Relaxed structures: amorphous Fe75B20Ni5

A learned potential made each cell by melting and quenching, and DFT then relaxed it at 0 K.

A cell of the glass, with its volume free (20 B, 75 Fe and 5 Ni atoms), relaxed in r2SCAN:
100
Lattice="10.159 0 0 0 10.159 0 0 0 10.159" pbc="T T T"
B 6.295 6.574 0.303
Fe 5.204 0.434 0.672
Fe 3.021 1.948 0.666
Ni 10.098 7.285 0.747
Fe 9.796 1.474 0.944
Fe 4.297 5.706 0.941
B 3.146 10.068 0.896
Fe 5.227 3.449 1.112
Fe 4.779 8.085 1.206
Fe 1.99 8.472 1.238
Fe 7.729 0.294 1.274
Fe 0.948 3.462 1.503
B 3.207 3.907 1.598
B 6.343 1.906 1.697
Fe 7.874 7.647 1.671
Fe 1.815 5.622 1.842
Fe 6.727 5.309 2.037
B 6.379 9.155 1.952
Fe 9.917 9.33 1.972
Fe 9.377 5.28 2.069
Fe 1.6 0.835 2.248
Fe 8.226 2.709 2.196
Fe 4.252 1.993 2.752
Fe 3.744 9.793 2.796
B 9.085 0.828 2.932
B 5.046 6.565 2.893
Fe 3.108 7.359 2.93
Fe 4.152 4.764 3.239
B 1.683 9.127 3.186
Fe 6.315 0.626 3.27
Fe 2.317 3.28 3.356
Fe 0.366 7.453 3.357
Fe 6.229 3.132 3.497
B 0.648 4.464 3.493
Fe 5.534 8.371 3.748
Fe 0.114 2.375 3.821
Fe 8.087 9.194 3.788
Fe 7.988 6.719 3.863
Fe 8.252 4.224 4.079
Fe 2.083 5.737 4.429
Fe 2.334 1.09 4.486
Fe 6.015 5.415 4.511
Fe 0.176 9.933 4.494
Fe 8.218 1.622 4.742
Fe 4.559 0.444 4.919
Ni 9.941 5.636 4.889
Fe 2.717 8.751 4.925
Fe 4.29 2.986 5.011
B 6.139 1.743 5.095
Fe 4.136 6.765 5.069
Fe 1.767 3.597 5.634
B 3.655 4.839 5.587
B 4.667 8.735 5.817
Fe 6.432 7.577 5.908
Fe 8.843 7.865 5.943
Fe 6.742 9.967 5.89
Fe 6.645 3.535 5.989
Fe 9.414 3.364 6.149
Fe 7.851 5.565 6.131
Fe 1.089 7.456 6.061
B 3.101 1.889 6.275
Fe 0.88 1.377 6.359
Fe 9.01 10.065 6.84
Fe 3.233 10.073 6.871
Fe 5.183 1.58 6.967
Fe 5.23 5.573 6.967
Ni 7.76 1.917 7.181
Fe 10.04 5.601 7.242
Fe 2.407 5.516 7.325
Fe 3.38 7.645 7.255
Fe 3.898 3.641 7.415
B 7.593 8.793 7.729
Fe 1.061 9.353 7.678
Fe 5.435 9.026 7.778
Fe 0.979 3.568 7.964
B 6.254 3.042 8.055
Fe 8.044 4.21 8.136
Fe 7.13 6.784 8.137
B 1.316 7.162 8.126
Fe 2.538 1.676 8.35
Fe 9.382 7.589 8.381
Fe 9.744 1.639 8.522
B 4.504 0.506 8.63
Fe 6.778 0.537 8.733
B 3.962 5.447 8.739
Ni 4.922 7.134 9.106
Ni 4.827 2.36 9.249
Fe 5.89 4.762 9.339
Fe 3.31 9.137 9.272
B 1.035 8.3 9.506
Fe 0.628 5.444 9.606
Fe 9.127 9.545 9.625
Fe 2.753 4.076 9.729
Fe 2.596 6.783 9.73
B 1.126 2.456 9.799
Fe 6.838 8.563 9.9
Fe 1.283 0.243 9.968
Fe 7.285 2.512 10.001
Fe 9.364 3.652 10.089
Fe 8.219 5.871 10.087

A cell of the glass, with its volume free (20 B, 75 Fe and 5 Ni atoms), relaxed in r2SCAN:
100
Lattice="10.1738 0 0 0 10.1738 0 0 0 10.1738" pbc="T T T"
Fe 8.768 1.328 0.037
Fe 5.375 0.138 0.116
Fe 2.347 2.446 0.071
B 9.364 9.529 0.123
Fe 5.692 4.862 0.225
Fe 3.234 8.631 0.259
Fe 1.239 0.402 0.397
Fe 7.747 3.665 0.382
Ni 0.007 6.008 0.529
Fe 4.815 2.355 0.634
B 6.865 1.71 0.845
Fe 7.764 6.117 0.803
Fe 10.128 3.277 0.917
Fe 4.007 6.448 0.88
Fe 7.523 9.716 1.123
B 1.729 6.964 1.293
Fe 1.903 4.846 1.448
Fe 9.316 7.973 1.677
B 7.088 7.858 1.802
Fe 3.308 0.591 2.021
Fe 4.06 4.191 2.115
Fe 9.932 0.134 2.156
Fe 5.135 8.714 2.206
Ni 1.591 8.641 2.256
Fe 8.402 2.005 2.373
Fe 6.434 3.565 2.374
Fe 5.881 6.18 2.4
Fe 5.959 1.014 2.54
Fe 8.769 4.885 2.538
Fe 1.286 2.183 2.667
B 0.533 4.153 2.785
Fe 3.174 6.649 3.024
Fe 0.659 6.269 3.31
Fe 7.986 7.065 3.382
B 3.294 8.769 3.455
Fe 7.621 9.698 3.583
Fe 2.336 4.194 3.909
B 2.989 1.853 4.04
Fe 1.809 0.086 4.068
Fe 4.873 2.597 4.137
Fe 4.394 0.149 4.171
B 1.831 7.998 4.201
Fe 9.633 0.995 4.331
Fe 4.792 5.036 4.297
Fe 9.794 8.642 4.274
B 6.409 6.357 4.418
Fe 9.667 3.665 4.488
Fe 7.282 4.567 4.529
Fe 4.931 7.694 4.509
Fe 7.485 2.232 4.576
B 6.218 0.731 4.708
Fe 1.347 2.271 5.231
Fe 9.144 6.198 5.294
Fe 2.982 6.235 5.421
Fe 7.254 7.878 5.522
Fe 3.125 8.784 5.739
B 5.606 3.79 5.77
Fe 3.454 3.429 6.048
Fe 0.944 7.381 5.951
Fe 7.909 0.189 6.126
Fe 3.202 0.95 6.149
Fe 1.055 4.605 6.139
Fe 5.557 9.538 6.19
Fe 0.747 10.138 6.229
Fe 5.511 1.774 6.376
Ni 9.402 2.126 6.422
Fe 5.881 5.813 6.422
B 4.57 7.605 6.728
Fe 7.287 3.275 6.874
Fe 9.093 8.415 6.881
Fe 9.029 4.738 7.102
B 8.113 6.637 7.16
Fe 1.411 2.162 7.612
Ni 2.831 5.304 7.568
Fe 2.575 7.723 7.822
Fe 6.549 7.866 7.776
B 0.728 8.613 7.777
B 8.156 1.416 7.9
Fe 5.061 3.971 7.908
B 5.714 0.56 8.025
B 2.867 3.421 8.142
Fe 0.193 6.434 8.055
Fe 4.437 9.164 8.313
Fe 2.197 10.112 8.315
Fe 9.874 0.272 8.356
Fe 4.026 1.756 8.43
Fe 9.135 3.023 8.627
Fe 7.178 5.467 8.611
Fe 4.631 6.483 8.633
Fe 7.449 9.838 8.821
Fe 6.574 2.196 8.963
Fe 0.998 4.262 8.996
Fe 8.659 7.751 9.209
B 9.115 4.992 9.4
B 0.491 2.017 9.474
Fe 2.198 6.298 9.612
Ni 3.52 4.369 9.756
Fe 0.811 8.286 9.873
B 3.352 0.568 10.051
Fe 6.007 7.779 10.158

A cell of the glass, with its volume free (20 B, 75 Fe and 5 Ni atoms), relaxed in r2SCAN:
100
Lattice="10.1828 0 0 0 10.1828 0 0 0 10.1828" pbc="T T T"
Fe 4.006 6.151 0.196
Fe 7.635 2.424 0.315
B 8.646 4.292 0.31
Fe 6.501 4.621 0.524
Fe 0.162 7.673 0.549
B 1.945 8.947 0.528
B 6.185 9.015 0.492
Fe 4.253 3.821 0.829
Fe 8.238 8.857 0.838
Ni 6.159 7.07 0.881
Fe 2.024 4.634 1.028
Fe 4.174 8.887 1.019
Fe 0.371 10.178 1.136
Fe 10.012 2.762 1.233
Fe 2.085 2.026 1.312
Fe 4.369 1.44 1.502
Fe 6.545 0.502 1.634
B 6.064 2.703 1.576
Fe 10.019 5.248 1.72
B 5.109 5.512 1.804
Fe 2.134 7.289 1.847
Fe 8.226 6.746 2.149
Ni 8.66 1.036 2.361
Fe 7.806 3.795 2.366
Fe 2.559 9.892 2.364
B 3.165 3.278 2.504
B 0.038 7.072 2.72
Fe 6.622 8.473 2.747
Fe 4.376 7.376 2.765
Fe 3.392 5.265 2.86
Fe 9.067 8.867 3.099
Fe 5.153 3.672 3.195
Fe 0.797 0.973 3.329
Fe 1.218 3.539 3.292
Fe 6.312 5.917 3.383
Fe 4.732 9.854 3.461
Fe 6.338 1.694 3.663
Fe 3.378 1.796 3.94
Fe 9.098 5.43 3.938
Fe 1.452 6.013 3.878
Fe 1.133 8.522 3.859
Fe 9.21 2.749 3.98
B 5.523 7.905 4.449
B 2.508 0.022 4.699
Fe 7.166 4.127 4.794
Fe 3.376 8.209 4.87
Fe 6.995 9.527 4.87
Fe 9.056 0.619 5.025
Fe 4.429 5.952 4.961
Fe 2.728 3.943 5.141
Fe 7.504 7.119 5.122
B 9.076 8.768 5.11
Fe 1.057 1.949 5.428
Ni 9.964 7.078 5.545
Fe 0.415 4.52 5.561
Fe 4.65 0.447 5.673
Ni 4.971 3.231 5.691
Ni 6.952 1.732 5.855
Fe 0.948 9.409 6.049
B 8.556 5.301 6.07
Fe 2.196 6.46 6.233
Fe 8.854 3.046 6.444
Fe 6.242 5.469 6.555
Fe 5.573 8.091 6.577
B 3.935 4.761 6.673
B 6.644 3.427 6.893
Fe 8.861 8.999 7.092
Fe 2.556 1.002 7.158
B 3.393 3.172 7.226
Fe 2.974 8.75 7.202
Fe 9.895 1.041 7.336
Fe 6.738 10.077 7.327
B 1.062 5.262 7.44
B 9.598 4.779 7.452
Fe 1.261 3.196 7.553
Fe 4.095 6.523 7.638
Fe 8.259 6.723 7.578
Fe 4.984 1.805 7.657
B 4.576 9.981 7.725
Fe 0.462 7.157 7.945
Fe 7.271 2.05 8.275
Fe 5.163 4.124 8.411
Fe 7.77 4.454 8.42
Fe 2.732 4.817 8.662
Fe 0.845 9.343 8.716
Fe 6.113 6.307 8.803
Fe 7.17 8.445 8.95
Fe 9.489 2.91 8.97
Fe 4.817 8.377 8.989
B 9.168 8.25 9.056
Fe 3.291 2.493 9.278
Fe 3.121 0.015 9.438
Fe 1.046 1.361 9.37
Fe 0.205 5.1 9.427
Fe 2.415 7.481 9.381
Fe 8.765 0.369 9.458
Fe 5.609 0.485 9.541
B 1.345 3.334 9.753
B 5.523 2.545 9.931
Fe 8.359 6.401 9.964

A cell of the glass, with its volume free (20 B, 75 Fe and 5 Ni atoms), relaxed in r2SCAN:
100
Lattice="10.1856 0 0 0 10.1856 0 0 0 10.1856" pbc="T T T"
Fe 0.962 6.197 0.032
Fe 4.541 2.856 0.11
Fe 8.434 0.804 0.169
Fe 0.298 8.548 0.241
B 10.184 2.089 0.353
Fe 8.126 5.154 0.431
Fe 6.446 9.06 0.435
Fe 2.2 2.011 0.51
B 4.186 8.394 0.565
Fe 4.421 0.423 1.086
Fe 3.593 6.433 1.117
Fe 8.535 7.392 1.063
Ni 8.637 3.008 1.215
B 4.505 4.631 1.152
Fe 2.431 4.26 1.314
Fe 6.551 1.689 1.397
Fe 0.31 0.442 1.5
Fe 6.068 6.702 1.49
Fe 2.265 8.28 1.648
Ni 6.318 4.02 1.775
B 0.37 7.117 1.803
Fe 0.011 5.075 1.954
Fe 8.364 9.444 2.214
Fe 4.305 2.417 2.387
Fe 0.432 2.777 2.474
Fe 2.441 0.504 2.616
Ni 4.53 8.618 2.573
Fe 6.24 10.181 3.037
Fe 0.373 8.688 3.06
Fe 8.326 1.45 3.245
B 1.729 4.41 3.194
Fe 4.013 4.633 3.194
Fe 1.802 6.409 3.163
Fe 8.996 6.696 3.278
Fe 8.294 4.09 3.403
Fe 2.354 2.599 3.833
Fe 6.296 5.428 3.756
Fe 6.692 7.871 3.779
Fe 0.373 0.793 3.987
Fe 5.981 2.699 4.081
Fe 2.58 8.733 4.122
Fe 4.325 0.728 4.212
Fe 4.35 6.769 4.189
B 9.643 2.732 4.487
Fe 0.205 4.803 4.569
Fe 8.828 9.009 4.72
B 7.88 2.552 4.974
B 2.5 6.909 5.106
B 0.794 9.254 5.067
Fe 2.583 4.84 5.159
B 7.077 4.143 5.307
Fe 7.972 6.075 5.337
Fe 0.464 7.216 5.296
Fe 6.82 0.465 5.413
Fe 4.847 8.841 5.407
Fe 2.263 0.614 5.563
Fe 3.764 2.659 5.77
Ni 1.017 2.75 5.849
Fe 5.084 4.673 5.765
B 7.081 8.408 5.774
Fe 9.168 1.235 5.973
Fe 8.935 3.9 6.198
B 9.73 5.788 6.511
Fe 2.296 8.481 6.527
Fe 5.791 6.905 6.56
Fe 6.682 2.575 6.71
B 8.177 9.484 6.672
Fe 4.732 0.693 6.934
Fe 0.054 9.527 6.932
Fe 3.345 6.442 6.965
B 3.365 4.327 7.098
Fe 8.532 7.444 7.125
B 0.858 1.303 7.165
Fe 1.198 4.719 7.338
B 4.234 8.402 7.432
Fe 6.944 4.9 7.526
Fe 6.364 9.01 7.711
B 4.832 5.255 7.824
Fe 2.514 0.215 7.879
Fe 7.888 0.897 7.94
Fe 0.656 7.099 7.921
Fe 4.826 3.135 8.013
Fe 9.643 2.67 8.143
Fe 2.329 2.626 8.172
Ni 9.179 5.209 8.402
B 1.181 8.998 8.565
Fe 8.676 9.001 8.914
Fe 0.331 0.663 9.079
Fe 7.212 6.975 9.138
Fe 4.93 7.112 9.082
Fe 2.695 7.747 9.138
Fe 4.517 9.506 9.099
Fe 5.959 1.122 9.221
B 3.779 1.27 9.179
Fe 3.143 4.953 9.218
Fe 7.301 3.111 9.335
B 9.287 6.985 9.332
Fe 5.744 4.961 9.721
Fe 0.605 3.889 9.902
Fe 2.375 9.895 10.184
